Relaxed structures from a DFT study of the 90° Shockley partial in GaAs (F-43m)

They can include metastable forms and reference structures, such as a clean host or a free molecule. Learned potentials proposed many of the starting structures, and made any amorphous part.

A clean dipole's atoms and cell (144 As and 144 Ga atoms), relaxed in r2SCAN:
288
Lattice="19.6274 -19.6999 0.0151 21.968 19.6999 -0.0305 0 0 8.0168" pbc="T T T"
Ga 22.723 -15.997 0.009
As 15.681 -13.53 0.01
As 22.624 -13.54 0.006
Ga 18.003 -12.709 0.011
As 10.982 -10.249 0.021
As 17.971 -10.249 0.007
Ga 20.291 -9.434 0.005
As 20.326 -6.975 0.006
As 27.202 -6.992 0
Ga 22.643 -6.153 0.002
Ga 29.505 -6.204 0.019
Ga 8.597 -6.114 0.016
As 8.504 -3.658 0.016
As 22.766 -3.693 0.001
As 29.562 -3.745 0.013
Ga 3.81 -2.866 0.013
Ga 18.193 -2.868 0
Ga 25.085 -2.864 -0.007
As 18.536 -0.424 0
Ga 1.104 0.415 0.021
As 35.446 2.828 0.004
As 21.144 2.871 -0.004
Ga 16.643 3.749 -0.001
Ga 23.473 3.708 -0.006
Ga 37.758 3.713 -0.013
As 30.603 6.107 0.031
As 16.712 6.184 0.006
As 23.583 6.163 -0.002
Ga 19.005 6.989 -0.002
Ga 25.912 6.977 0.002
Ga 32.94 6.962 0
As 12.134 9.407 -0.013
As 19.024 9.436 0.003
As 25.948 9.438 -0.001
Ga 14.429 10.201 0.026
Ga 21.32 10.264 -0.006
Ga 28.273 10.263 0.01
As 21.281 12.719 -0.01
As 28.247 12.727 -0.006
Ga 16.687 13.462 -0.009
Ga 23.583 13.544 -0.013
As 23.473 15.999 -0.022
Ga 18.848 16.798 -0.02
As 3.446 -0.416 0.077
Ga 7.909 0.397 0.057
Ga 30.587 3.622 0.086
As 14.404 12.641 0.069
Ga 31.872 -3.017 0.216
Ga 13.89 0.617 0.268
As 32.429 -0.627 0.724
Ga 11.645 0.607 1.301
As 34.722 -0.616 1.742
Ga 12.181 -6.047 1.942
As 12.243 -3.566 1.85
As 28.792 -0.475 1.949
Ga 24.329 0.427 1.933
As 10.971 2.928 1.894
Ga 8.704 7.007 1.944
As 16.982 -16.815 2.011
Ga 19.288 -15.985 2.015
As 19.171 -13.533 2.011
As 26.046 -13.508 1.987
Ga 14.473 -12.741 2.016
Ga 21.477 -12.715 2.009
As 14.468 -10.259 2.009
As 21.441 -10.26 2.006
As 28.306 -10.261 1.988
Ga 30.615 -9.512 2.001
Ga 9.818 -9.385 2.029
Ga 16.803 -9.431 2.014
Ga 23.742 -9.435 2.006
As 30.606 -7.084 2.008
As 16.842 -6.963 2.018
As 23.77 -6.982 2.005
As 9.83 -6.894 2.016
Ga 19.179 -6.152 2.011
Ga 26.074 -6.176 2.001
As 5.025 -3.669 2.026
As 19.308 -3.692 2.016
As 26.167 -3.719 1.998
Ga 35.105 -3.036 2.008
Ga 21.645 -2.858 2.002
Ga 28.471 -2.933 2.013
Ga 14.687 -2.808 1.978
As 21.975 -0.41 1.984
Ga 17.503 0.411 2.031
Ga 39.271 0.432 1.971
As 4.238 2.871 1.998
As 17.718 2.868 2.004
As 24.638 2.874 1.987
Ga 34.156 3.576 2.008
Ga 20.021 3.698 2.004
Ga 27.01 3.671 1.998
Ga 6.493 3.751 1.959
Ga 13.213 3.817 1.968
As 27.089 6.141 2.001
As 34.102 6.077 1.995
As 13.271 6.236 2.001
As 20.129 6.153 2.003
Ga 29.437 6.947 2.041
Ga 15.575 6.981 2.01
Ga 22.436 6.987 2.003
As 15.582 9.417 2.026
As 22.473 9.445 2.001
As 29.464 9.434 2.014
Ga 17.871 10.238 2.008
Ga 24.787 10.272 2.001
As 17.831 12.686 2.007
As 24.761 12.733 1.995
Ga 20.116 13.523 1.996
Ga 27.08 13.571 2.001
As 20.004 15.976 1.984
Ga 22.284 16.816 1.98
As 21.956 19.273 1.985
Ga 32.89 -6.306 2.115
Ga 7.346 -2.791 2.063
As 15.213 -0.399 2.059
Ga 4.647 0.422 2.064
As 31.709 2.773 2.138
As 32.854 -3.874 2.24
As 7.031 -0.339 2.201
Ga 31.035 0.398 2.454
As 11.757 -0.361 3.631
Ga 11.194 -2.749 3.912
As 38.074 -0.43 3.914
Ga 27.647 0.406 3.904
Ga 35.692 0.416 3.88
Ga 9.859 3.798 3.923
As 9.847 6.23 3.941
As 20.44 -16.824 4.017
Ga 22.732 -15.996 4.02
As 15.677 -13.541 4.015
As 22.619 -13.545 4.013
Ga 18.001 -12.717 4.014
Ga 24.911 -12.724 4.007
As 10.983 -10.259 4.026
As 17.973 -10.259 4.012
As 24.866 -10.277 4.007
Ga 27.161 -9.481 3.998
Ga 13.307 -9.384 4.005
Ga 20.292 -9.441 4.011
As 20.329 -6.984 4.01
As 27.159 -7.047 4.005
As 13.326 -6.896 3.982
Ga 29.467 -6.337 4.012
Ga 22.642 -6.155 4.007
Ga 15.683 -6.107 4.02
Ga 8.675 -5.998 4.027
As 29.46 -3.921 4.002
As 36.236 -3.77 4.032
As 22.762 -3.699 4.003
As 15.781 -3.642 4.029
As 8.701 -3.491 4.03
Ga 3.784 -2.877 4.018
Ga 25.076 -2.876 3.999
Ga 18.163 -2.848 4.017
As 3.442 -0.423 4.017
As 25.349 -0.422 3.974
Ga 1.126 0.421 3.994
Ga 14.055 0.395 4.046
Ga 20.875 0.421 4.023
As 28.15 2.83 4.025
As 14.286 2.868 3.956
As 21.157 2.872 4.003
As 35.416 2.859 3.996
As 7.574 2.996 3.988
Ga 16.581 3.682 4.002
Ga 23.487 3.704 3.996
Ga 37.755 3.701 3.978
As 16.682 6.137 4.012
As 23.597 6.165 4.001
Ga 32.942 6.948 4.008
Ga 12.137 7.014 4.003
Ga 18.981 6.959 4.006
Ga 25.927 6.989 4.002
As 12.129 9.441 4.01
As 19.012 9.412 4.007
As 25.971 9.459 4.001
Ga 14.439 10.191 4.038
Ga 21.308 10.25 4.005
Ga 28.302 10.304 4.01
As 21.271 12.705 4
As 28.308 12.788 3.999
Ga 16.688 13.479 4.019
Ga 23.572 13.532 3.996
As 23.455 15.986 3.986
Ga 18.85 16.817 3.98
As 18.526 -0.406 4.075
Ga 30.57 3.614 4.133
As 30.597 6.1 4.073
As 14.422 12.62 4.079
Ga 31.669 -3.045 4.244
Ga 8.07 0.607 4.287
As 31.154 -0.64 4.771
Ga 10.309 0.597 5.325
As 28.852 -0.623 5.763
As 34.776 -0.481 5.927
Ga 39.249 0.42 5.928
As 10.941 2.92 5.905
As 16.96 -16.824 6.016
Ga 19.273 -15.996 6.02
As 19.161 -13.541 6.021
As 26.044 -13.506 6.025
Ga 14.51 -12.699 6.019
Ga 21.47 -12.724 6.019
As 21.432 -10.268 6.018
As 28.309 -10.263 6.002
As 14.486 -10.232 6.005
Ga 30.61 -9.487 6.03
Ga 9.819 -9.39 6.03
Ga 16.818 -9.422 6.015
Ga 23.734 -9.446 6.01
As 30.603 -7.056 6.039
As 16.856 -6.963 6.009
As 23.756 -6.995 6.013
As 9.83 -6.899 6.028
Ga 19.19 -6.152 6.013
Ga 26.06 -6.205 6.011
Ga 12.177 -6.05 6.007
As 26.128 -3.758 6.011
As 5 -3.699 6.014
As 19.319 -3.697 6.008
As 12.23 -3.563 6.004
Ga 28.426 -3.028 5.987
Ga 21.654 -2.864 6.009
Ga 35.078 -2.945 6.018
Ga 7.307 -2.811 6.013
As 21.99 -0.417 6.018
Ga 24.308 0.439 5.998
As 4.234 2.876 6.012
As 17.697 2.864 6.011
As 24.622 2.883 6.009
Ga 13.232 3.71 5.97
Ga 20.014 3.687 6.005
Ga 26.977 3.7 6.002
Ga 34.235 3.692 6.038
Ga 6.499 3.754 6.018
As 20.124 6.146 6.009
As 13.257 6.16 5.99
As 27.078 6.161 6.014
As 34.156 6.155 6.011
Ga 8.709 6.998 5.962
Ga 15.555 6.955 6.017
Ga 22.435 6.976 6.005
Ga 29.421 6.975 6.049
As 15.575 9.398 6.039
As 22.47 9.434 6.007
As 29.458 9.452 6.022
Ga 17.868 10.218 6.012
Ga 24.784 10.258 6.005
As 17.839 12.665 6.011
As 24.751 12.716 5.999
Ga 20.116 13.528 6.002
Ga 27.067 13.548 5.997
As 20.005 15.986 5.989
Ga 22.287 16.825 5.989
As 21.974 19.285 5.964
Ga 32.898 -6.294 6.093
Ga 14.643 -2.78 6.056
As 6.75 -0.401 6.093
Ga 4.47 0.413 6.054
Ga 17.327 0.419 6.071
As 32.867 -3.859 6.173
As 14.933 -0.331 6.197
As 31.909 2.825 6.152
Ga 32.55 0.443 6.461
As 10.199 -0.388 7.635
Ga 10.816 -2.774 7.912
As 25.508 -0.421 7.939
Ga 27.9 0.419 7.898
Ga 35.929 0.391 7.883
Ga 9.873 3.768 7.925
As 20.431 -16.826 8.026
Ga 24.906 -12.681 8.016
As 24.879 -10.238 8.016
Ga 13.316 -9.413 8.014
Ga 27.183 -9.441 8.005
As 13.357 -6.94 7.99
Ga 15.706 -6.138 8.016
As 36.227 -3.796 8.005
As 15.834 -3.682 8.011
As 38.225 -0.437 7.965
Ga 20.856 0.422 8.001
As 7.63 2.877 7.998
As 28.187 2.858 7.983
As 14.361 2.999 8.007
As 9.841 6.202 7.961
Ga 12.139 6.976 7.992

A clean dipole's atoms and cell (144 As and 144 Ga atoms), relaxed in r2SCAN:
288
Lattice="19.6031 -19.7071 -0.034 21.9193 19.7071 -0.0217 0 0 8.0168" pbc="T T T"
Ga 17.231 -15.992 0.049
As 17.119 -13.536 0.014
As 24.02 -13.539 0.002
Ga 19.427 -12.715 0.003
Ga 26.289 -12.676 -0.013
As 12.416 -10.257 0.014
Ga 14.748 -9.432 -0.024
As 7.789 -6.929 0.035
Ga 10.114 -6.018 0.038
Ga 33.067 -3.006 0.046
As 36.842 2.88 0.042
Ga 32.039 3.544 0
As 32.013 6.056 -0.001
Ga 34.334 6.956 0.003
As 27.372 9.451 -0.025
Ga 29.704 10.285 -0.005
As 15.805 12.68 0.003
As 22.681 12.729 0.007
Ga 18.074 13.542 0.01
Ga 24.99 13.546 0.014
As 24.887 16.004 0.05
As 21.85 -16.831 0.053
As 10.128 -3.506 0.082
Ga 5.275 -2.871 0.082
As 39.547 -0.411 0.082
Ga 37.197 0.426 0.115
As 8.98 2.991 0.086
Ga 4.521 3.719 0.084
As 17.969 15.994 0.057
Ga 20.237 16.837 0.058
As 4.934 -0.417 0.227
Ga 2.586 0.426 0.154
As 32.645 -0.608 0.303
Ga 9.476 0.615 0.553
Ga 11.843 0.625 1.48
As 30.282 -0.612 1.629
Ga 29.82 -3.007 1.82
As 16.419 -0.418 1.774
As 23.348 -0.4 1.848
Ga 18.773 0.421 1.837
Ga 25.701 0.435 1.814
As 29.694 -10.225 1.909
Ga 25.129 -9.422 1.947
As 31.995 -7.079 1.897
As 18.279 -6.977 1.931
As 25.15 -6.977 1.915
Ga 20.601 -6.151 1.921
Ga 27.45 -6.178 1.894
Ga 13.629 -6.113 1.937
As 20.723 -3.693 1.889
As 27.513 -3.736 1.867
As 13.715 -3.643 1.883
Ga 16.099 -2.864 1.882
Ga 23.048 -2.848 1.88
As 19.074 2.867 1.889
As 26.037 2.879 1.887
As 12.289 3.005 1.913
Ga 28.433 3.65 1.891
Ga 14.585 3.747 1.885
Ga 21.401 3.71 1.896
As 28.493 6.127 1.942
As 14.662 6.183 1.918
As 21.514 6.167 1.93
Ga 16.956 6.989 1.932
Ga 23.837 6.993 1.937
Ga 10.104 7.063 1.941
Ga 12.409 10.212 1.935
As 13.618 -13.554 2.032
As 20.586 -13.54 2.012
Ga 15.939 -12.721 2.014
Ga 22.878 -12.712 2.001
As 15.917 -10.255 1.983
As 22.84 -10.26 1.962
Ga 11.254 -9.397 2.021
Ga 18.24 -9.437 1.968
As 11.276 -6.898 2.03
Ga 34.264 -6.235 1.978
Ga 6.579 -6.134 2.043
As 34.197 -3.803 2.039
Ga 36.421 -2.886 2.035
As 33.31 2.788 2.032
Ga 35.627 3.686 2.039
As 7.826 6.239 2.029
Ga 30.845 6.924 1.995
As 16.977 9.432 1.964
As 30.863 9.423 2
As 23.875 9.454 1.972
Ga 19.265 10.27 1.972
Ga 26.198 10.27 1.982
As 19.224 12.723 2.01
As 26.177 12.737 2.014
Ga 21.516 13.549 2.016
As 18.407 -16.822 2.058
Ga 20.7 -15.993 2.051
As 6.507 -3.667 2.076
Ga 8.821 -2.764 2.126
As 36.092 -0.434 2.136
Ga 40.658 0.432 2.083
As 5.653 2.887 2.097
Ga 7.882 3.811 2.079
As 21.404 16.004 2.055
Ga 23.695 16.827 2.06
As 1.479 -0.42 2.154
Ga 33.717 0.344 2.242
Ga 6.035 0.447 2.245
As 8.39 -0.344 2.52
As 12.934 -0.335 3.533
Ga 29.199 0.345 3.702
As 30.848 -3.908 3.844
As 19.887 -0.417 3.845
As 26.812 -0.416 3.801
Ga 15.311 0.434 3.763
Ga 28.549 -9.444 3.916
As 14.786 -6.959 3.945
As 21.735 -6.976 3.929
As 28.546 -7.022 3.901
Ga 30.856 -6.31 3.895
Ga 17.128 -6.155 3.932
Ga 24.04 -6.138 3.917
As 17.245 -3.694 3.89
As 24.152 -3.683 3.886
Ga 19.594 -2.868 3.89
Ga 26.465 -2.856 3.867
Ga 12.563 -2.767 3.883
Ga 22.233 0.437 3.855
As 29.605 2.793 3.889
As 15.649 2.875 3.882
As 22.534 2.885 3.897
Ga 17.961 3.696 3.897
Ga 24.888 3.711 3.897
Ga 11.216 3.878 3.941
As 18.071 6.152 3.932
As 24.991 6.172 3.937
As 11.24 6.287 3.936
Ga 13.551 7.008 3.927
Ga 20.375 6.988 3.938
Ga 27.336 6.974 3.95
As 13.552 9.43 3.94
As 17.119 -13.536 4.022
As 24.02 -13.539 4.01
Ga 19.427 -12.715 4.011
Ga 26.289 -12.676 3.996
As 12.416 -10.257 4.023
As 19.395 -10.258 3.976
As 26.256 -10.242 3.954
Ga 14.748 -9.432 3.984
Ga 21.702 -9.432 3.963
As 7.789 -6.929 4.044
Ga 10.114 -6.018 4.047
Ga 32.039 3.544 4.009
As 32.013 6.056 4.007
Ga 34.334 6.956 4.011
As 20.408 9.445 3.973
As 27.372 9.451 3.983
Ga 15.841 10.244 3.972
Ga 22.714 10.271 3.981
Ga 29.704 10.285 4.004
As 15.805 12.68 4.011
As 22.681 12.729 4.016
Ga 18.074 13.542 4.019
Ga 24.99 13.546 4.022
As 21.85 -16.831 4.062
Ga 17.231 -15.992 4.057
As 10.128 -3.506 4.09
Ga 33.066 -3.006 4.054
Ga 5.275 -2.871 4.09
As 39.547 -0.411 4.091
Ga 37.197 0.426 4.123
As 36.842 2.88 4.05
As 8.98 2.991 4.094
Ga 4.521 3.719 4.093
As 17.969 15.994 4.066
As 24.887 16.004 4.058
Ga 20.237 16.837 4.066
As 4.934 -0.417 4.235
Ga 2.586 0.426 4.163
As 32.645 -0.608 4.312
Ga 9.476 0.615 4.562
Ga 11.843 0.625 5.489
As 30.282 -0.612 5.637
Ga 29.82 -3.007 5.828
As 16.419 -0.418 5.782
Ga 18.773 0.421 5.845
Ga 25.701 0.435 5.823
As 29.694 -10.225 5.918
As 31.995 -7.079 5.905
As 18.279 -6.977 5.94
As 25.15 -6.977 5.924
Ga 20.601 -6.151 5.93
Ga 27.45 -6.178 5.903
Ga 13.629 -6.113 5.946
As 20.723 -3.693 5.897
As 27.513 -3.736 5.876
As 13.715 -3.643 5.892
Ga 16.099 -2.864 5.891
Ga 23.048 -2.848 5.889
As 23.348 -0.399 5.856
As 19.074 2.867 5.897
As 26.037 2.879 5.896
As 12.289 3.005 5.921
Ga 28.433 3.65 5.9
Ga 14.585 3.747 5.893
Ga 21.401 3.71 5.904
As 14.662 6.183 5.927
As 21.514 6.167 5.939
Ga 16.956 6.989 5.94
Ga 23.837 6.993 5.945
Ga 10.104 7.063 5.949
Ga 12.409 10.212 5.944
As 13.618 -13.554 6.04
As 20.586 -13.54 6.02
Ga 15.939 -12.721 6.023
Ga 22.878 -12.712 6.01
As 15.917 -10.255 5.991
As 22.84 -10.26 5.971
Ga 11.254 -9.397 6.029
Ga 18.24 -9.437 5.977
Ga 25.129 -9.422 5.955
As 11.276 -6.898 6.039
Ga 34.264 -6.235 5.986
As 34.197 -3.804 6.048
Ga 36.421 -2.886 6.043
As 33.31 2.788 6.041
Ga 35.628 3.686 6.047
As 28.493 6.128 5.951
As 7.826 6.239 6.037
Ga 30.845 6.924 6.004
As 16.976 9.432 5.973
As 30.863 9.423 6.008
As 23.875 9.454 5.981
Ga 19.265 10.27 5.981
Ga 26.198 10.27 5.991
As 19.224 12.723 6.018
As 26.177 12.737 6.022
Ga 21.516 13.549 6.025
As 18.407 -16.822 6.067
Ga 20.7 -15.993 6.06
Ga 6.579 -6.134 6.052
As 6.507 -3.667 6.084
Ga 8.821 -2.764 6.134
As 36.093 -0.434 6.144
Ga 40.657 0.432 6.091
As 5.653 2.887 6.105
Ga 7.882 3.811 6.088
As 21.404 16.004 6.064
Ga 23.695 16.827 6.069
As 1.479 -0.42 6.162
Ga 33.718 0.344 6.25
Ga 6.034 0.447 6.253
As 8.39 -0.345 6.528
As 12.934 -0.335 7.541
Ga 29.199 0.345 7.711
As 26.812 -0.416 7.809
Ga 15.311 0.434 7.771
Ga 28.549 -9.444 7.924
As 21.735 -6.976 7.937
As 28.546 -7.022 7.909
Ga 30.856 -6.31 7.903
Ga 17.128 -6.155 7.941
Ga 24.04 -6.138 7.925
As 30.848 -3.908 7.853
As 17.245 -3.694 7.899
As 24.152 -3.683 7.895
Ga 19.594 -2.868 7.899
Ga 26.465 -2.856 7.876
Ga 12.563 -2.767 7.891
As 19.887 -0.417 7.854
Ga 22.233 0.437 7.864
As 29.605 2.793 7.898
As 15.649 2.875 7.891
As 22.534 2.885 7.905
Ga 17.961 3.696 7.905
Ga 24.888 3.711 7.905
Ga 11.216 3.878 7.95
As 18.071 6.152 7.94
As 24.991 6.172 7.946
As 11.24 6.287 7.945
Ga 13.551 7.008 7.935
Ga 20.375 6.988 7.947
As 13.552 9.43 7.948
As 19.395 -10.258 7.984
As 26.256 -10.242 7.962
Ga 21.702 -9.432 7.971
As 14.786 -6.959 7.954
Ga 27.336 6.974 7.958
As 20.408 9.445 7.981
Ga 15.841 10.244 7.981
Ga 22.714 10.271 7.989

A clean dipole's atoms and cell (144 As and 144 Ga atoms), relaxed in r2SCAN:
288
Lattice="19.6028 -19.7068 -0.0342 21.9205 19.7068 -0.0228 0 0 8.0168" pbc="T T T"
As 17.687 -13.541 0.015
As 24.588 -13.543 0.003
Ga 12.983 -12.756 0.026
Ga 19.995 -12.72 0.004
Ga 26.857 -12.68 -0.012
As 12.984 -10.262 0.016
As 19.963 -10.263 -0.031
Ga 15.316 -9.437 -0.023
As 8.358 -6.934 0.037
Ga 10.682 -6.023 0.04
Ga 33.637 -3.012 0.046
As 37.411 2.874 0.042
Ga 32.609 3.538 0.001
As 32.582 6.05 -0.001
As 27.942 9.445 -0.024
Ga 23.284 10.265 -0.027
Ga 30.274 10.28 -0.004
As 16.376 12.674 0.004
As 23.251 12.724 0.008
Ga 18.644 13.537 0.011
Ga 25.561 13.54 0.015
As 25.458 15.999 0.05
As 22.418 -16.836 0.055
Ga 17.799 -15.996 0.05
As 10.696 -3.511 0.083
Ga 5.845 -2.875 0.083
As 40.118 -0.416 0.082
Ga 37.767 0.421 0.115
As 9.549 2.987 0.087
Ga 5.089 3.714 0.085
As 18.54 15.989 0.058
Ga 20.808 16.832 0.058
As 5.504 -0.421 0.227
Ga 3.156 0.421 0.156
As 33.216 -0.614 0.303
Ga 10.046 0.611 0.553
Ga 12.413 0.621 1.482
As 30.852 -0.617 1.63
Ga 30.389 -3.013 1.821
As 16.988 -0.423 1.776
As 23.917 -0.405 1.849
Ga 19.342 0.416 1.838
Ga 26.27 0.43 1.815
Ga 25.698 -9.426 1.948
As 32.564 -7.084 1.898
As 18.847 -6.982 1.933
As 25.719 -6.982 1.916
Ga 21.169 -6.156 1.923
Ga 28.019 -6.183 1.895
Ga 14.197 -6.118 1.939
As 21.291 -3.698 1.89
As 28.082 -3.741 1.868
As 14.283 -3.648 1.885
Ga 16.667 -2.869 1.884
Ga 23.617 -2.853 1.881
As 19.643 2.862 1.89
As 26.607 2.874 1.888
As 12.859 3.001 1.914
Ga 29.003 3.644 1.892
Ga 15.155 3.743 1.886
Ga 21.971 3.705 1.896
As 29.063 6.122 1.943
As 15.232 6.178 1.92
As 22.085 6.162 1.931
Ga 17.526 6.983 1.933
Ga 24.407 6.987 1.938
Ga 10.674 7.059 1.942
As 10.66 9.477 1.945
Ga 12.979 10.208 1.937
As 14.186 -13.559 2.034
As 21.154 -13.545 2.013
Ga 16.507 -12.725 2.016
Ga 23.446 -12.717 2.002
As 16.485 -10.26 1.984
As 23.408 -10.265 1.963
Ga 11.823 -9.402 2.022
Ga 18.808 -9.442 1.97
As 11.844 -6.903 2.032
Ga 7.148 -6.139 2.045
As 34.767 -3.808 2.04
Ga 36.992 -2.891 2.036
As 33.879 2.783 2.033
Ga 36.197 3.681 2.039
As 8.395 6.235 2.03
Ga 31.415 6.919 1.996
As 17.547 9.426 1.965
As 24.445 9.448 1.973
As 31.432 9.418 2
Ga 19.835 10.264 1.973
Ga 26.768 10.265 1.983
As 19.795 12.717 2.011
As 26.748 12.732 2.014
Ga 15.231 13.467 2.013
Ga 22.086 13.544 2.017
Ga 19.307 -19.279 2.106
As 18.976 -16.826 2.059
Ga 21.268 -15.997 2.053
As 7.076 -3.671 2.077
Ga 9.39 -2.769 2.127
As 36.663 -0.44 2.136
As 6.221 2.883 2.098
Ga 8.451 3.807 2.08
As 21.975 15.999 2.056
Ga 24.266 16.822 2.061
As 2.048 -0.425 2.155
Ga 34.288 0.339 2.241
Ga 6.604 0.443 2.245
As 8.96 -0.349 2.52
As 13.503 -0.339 3.535
Ga 29.768 0.34 3.703
As 31.417 -3.913 3.845
As 20.456 -0.422 3.846
As 27.381 -0.421 3.802
Ga 15.88 0.429 3.764
Ga 29.118 -9.449 3.917
As 15.355 -6.964 3.947
As 22.304 -6.98 3.93
As 29.115 -7.027 3.902
Ga 31.426 -6.315 3.895
Ga 17.696 -6.159 3.934
Ga 24.609 -6.143 3.918
As 17.814 -3.699 3.892
As 24.72 -3.688 3.887
Ga 20.162 -2.873 3.891
Ga 27.034 -2.861 3.868
Ga 13.132 -2.772 3.885
Ga 22.802 0.432 3.856
As 30.174 2.787 3.89
As 16.219 2.87 3.884
As 23.103 2.88 3.898
Ga 18.531 3.691 3.898
Ga 25.458 3.705 3.898
Ga 11.785 3.874 3.942
As 18.641 6.146 3.933
As 25.561 6.166 3.938
As 11.809 6.282 3.937
Ga 14.12 7.004 3.928
Ga 20.945 6.983 3.939
As 14.122 9.426 3.941
As 17.687 -13.541 4.024
As 24.588 -13.543 4.011
Ga 12.983 -12.756 4.035
Ga 19.995 -12.72 4.013
Ga 26.857 -12.68 3.997
As 12.984 -10.262 4.024
As 19.964 -10.263 3.977
As 26.825 -10.247 3.955
Ga 15.316 -9.437 3.986
Ga 22.27 -9.437 3.964
As 8.358 -6.933 4.045
Ga 10.683 -6.023 4.048
Ga 32.609 3.538 4.009
As 32.582 6.05 4.008
Ga 27.906 6.969 3.951
As 20.978 9.44 3.974
As 27.942 9.445 3.984
Ga 16.411 10.239 3.973
Ga 23.284 10.265 3.981
Ga 30.274 10.28 4.004
As 16.376 12.674 4.012
As 23.251 12.724 4.016
Ga 18.644 13.537 4.02
Ga 25.561 13.54 4.023
As 22.418 -16.836 4.063
Ga 17.799 -15.996 4.059
As 10.697 -3.511 4.091
Ga 33.637 -3.012 4.054
Ga 5.845 -2.875 4.091
As 40.118 -0.416 4.091
Ga 37.768 0.421 4.123
As 37.411 2.874 4.051
As 9.549 2.987 4.095
Ga 5.089 3.714 4.094
As 18.54 15.989 4.066
As 25.458 15.999 4.058
Ga 20.808 16.832 4.067
As 5.504 -0.421 4.236
Ga 3.156 0.421 4.164
As 33.216 -0.614 4.312
Ga 10.046 0.611 4.562
Ga 12.412 0.621 5.491
As 30.851 -0.618 5.638
Ga 30.389 -3.013 5.829
As 16.988 -0.423 5.784
Ga 19.342 0.416 5.846
Ga 26.27 0.43 5.824
As 32.564 -7.084 5.906
As 18.847 -6.982 5.941
As 25.719 -6.982 5.925
Ga 21.169 -6.156 5.931
Ga 28.019 -6.183 5.903
Ga 14.197 -6.118 5.947
As 21.291 -3.698 5.898
As 28.082 -3.741 5.876
As 14.284 -3.648 5.893
Ga 16.667 -2.869 5.892
Ga 23.616 -2.853 5.89
As 23.917 -0.405 5.857
As 19.643 2.862 5.899
As 26.607 2.874 5.897
As 12.858 3.001 5.922
Ga 29.003 3.644 5.901
Ga 15.154 3.743 5.895
Ga 21.971 3.705 5.905
As 15.232 6.178 5.928
As 22.085 6.162 5.94
Ga 17.526 6.983 5.941
Ga 24.407 6.987 5.946
Ga 12.979 10.208 5.945
As 14.186 -13.559 6.042
As 21.154 -13.545 6.022
Ga 16.507 -12.725 6.024
Ga 23.446 -12.717 6.011
As 16.486 -10.26 5.993
As 23.408 -10.265 5.972
Ga 11.823 -9.402 6.031
Ga 18.808 -9.442 5.978
Ga 25.698 -9.426 5.957
As 11.844 -6.902 6.04
As 34.767 -3.809 6.048
Ga 36.992 -2.891 6.044
As 33.879 2.783 6.041
Ga 36.197 3.681 6.047
As 29.063 6.122 5.952
As 8.395 6.235 6.039
Ga 31.415 6.919 6.004
Ga 10.674 7.059 5.951
As 17.547 9.426 5.974
As 24.445 9.448 5.982
As 31.432 9.418 6.009
As 10.66 9.477 5.953
Ga 19.835 10.264 5.982
Ga 26.768 10.265 5.992
As 19.795 12.717 6.019
As 26.748 12.732 6.023
Ga 15.231 13.467 6.021
Ga 22.086 13.544 6.025
Ga 19.307 -19.279 6.114
As 18.976 -16.826 6.068
Ga 21.268 -15.997 6.061
Ga 7.148 -6.138 6.053
As 7.076 -3.671 6.085
Ga 9.39 -2.768 6.136
As 36.664 -0.44 6.144
As 6.221 2.883 6.107
Ga 8.451 3.807 6.088
As 21.975 15.999 6.065
Ga 24.266 16.822 6.069
As 2.048 -0.425 6.164
Ga 34.289 0.339 6.25
Ga 6.604 0.443 6.254
As 8.959 -0.348 6.529
As 13.502 -0.339 7.543
Ga 29.768 0.34 7.712
As 27.382 -0.421 7.81
Ga 15.879 0.429 7.773
Ga 29.118 -9.449 7.926
As 22.304 -6.98 7.939
As 29.115 -7.027 7.91
Ga 31.426 -6.315 7.904
Ga 17.696 -6.159 7.942
Ga 24.609 -6.143 7.926
As 31.418 -3.912 7.854
As 17.814 -3.699 7.9
As 24.72 -3.688 7.896
Ga 20.162 -2.873 7.9
Ga 27.034 -2.861 7.877
Ga 13.132 -2.771 7.893
As 20.456 -0.422 7.855
Ga 22.802 0.432 7.865
As 30.174 2.787 7.899
As 16.219 2.87 7.892
As 23.103 2.88 7.906
Ga 18.531 3.691 7.906
Ga 25.458 3.705 7.906
As 18.641 6.146 7.941
As 25.561 6.166 7.947
As 11.809 6.282 7.946
Ga 14.12 7.004 7.937
Ga 20.945 6.983 7.948
As 14.122 9.425 7.95
As 26.825 -10.247 7.964
Ga 22.27 -9.437 7.973
As 15.355 -6.964 7.955
Ga 11.785 3.873 7.951
Ga 27.906 6.969 7.959
As 20.978 9.44 7.982
Ga 16.411 10.239 7.982

The stacking fault alone (6 As and 6 Ga atoms), relaxed in r2SCAN:
12
Lattice="3.4714 0 2.0042 2.3143 19.6726 0 0 0 4.0084" pbc="T T T"
Ga 2.314 6.972 2.004
As 2.314 9.427 2.004
Ga 4.628 10.245 2.004
As 4.628 12.699 2.004
Ga 2.314 16.794 2.004
As 2.314 19.261 2.004
Ga 1.157 0.415 4.008
As 1.157 2.881 4.008
Ga 3.471 3.701 4.008
As 3.471 6.154 4.008
Ga 3.471 13.517 4.008
As 3.471 15.97 4.008
